Relaxed surfaces of SbAg3S4 (I-42m)

Miller indices refer to the conventional cell with roughly a = 5.9 Å, c = 10.9 Å. A slab's termination, or an adsorbate's site, needn't be the most stable one. Unless it was free, the lattice is the bulk crystal's, which may come from another functional.

A (001) slab (9 Ag, 12 S and 3 Sb atoms), relaxed in r2SCAN+rVV10:
24
Lattice="5.7774 0 0 0 5.7774 0 0 0 31.5208" pbc="T T F"
Ag 0 2.889 8.408
S 3.998 1.368 8.602
S 1.779 4.409 8.602
Ag 0 0 9.911
Sb 2.889 2.889 10.063
S 1.471 1.548 11.426
S 4.306 4.229 11.426
Ag 2.889 0 12.82
Ag 0 2.889 12.99
S 4.385 1.341 14.381
S 1.393 4.436 14.381
Sb 0 0 15.76
Ag 2.889 2.889 15.76
S 1.393 1.341 17.14
S 4.385 4.436 17.14
Ag 0 2.889 18.531
Ag 2.889 0 18.701
S 4.306 1.548 20.094
S 1.471 4.229 20.094
Sb 2.889 2.889 21.458
Ag 0 0 21.609
S 1.779 1.368 22.919
S 3.998 4.409 22.919
Ag 0 2.889 23.112

A (001) slab (9 Ag, 12 S and 3 Sb atoms), relaxed in r2SCAN+rVV10 with the first 12 atoms held:
24
Lattice="5.7774 0 0 0 5.7774 0 0 0 30.1417" pbc="T T F"
S 4.256 1.521 11.528
S 1.521 4.256 11.528
Ag 0 0 12.907
Sb 2.889 2.889 12.907
S 1.521 1.521 14.286
S 4.256 4.256 14.286
Ag 2.889 0 15.76
Ag 0 2.889 15.76
S 4.41 1.368 17.235
S 1.368 4.41 17.235
Sb 0 0 18.614
Ag 2.889 2.889 18.614
Sb 0 0 6.908
Ag 2.889 2.889 8.14
S 1.235 1.235 8.573
S 4.543 4.543 8.573
Ag 2.889 0 10.04
Ag 0 2.889 10.04
S 1.346 1.346 20.001
S 4.431 4.431 20.001
Ag 2.889 0 21.582
Ag 0 2.889 21.582
S 3.61 2.168 22.591
S 2.168 3.61 22.591
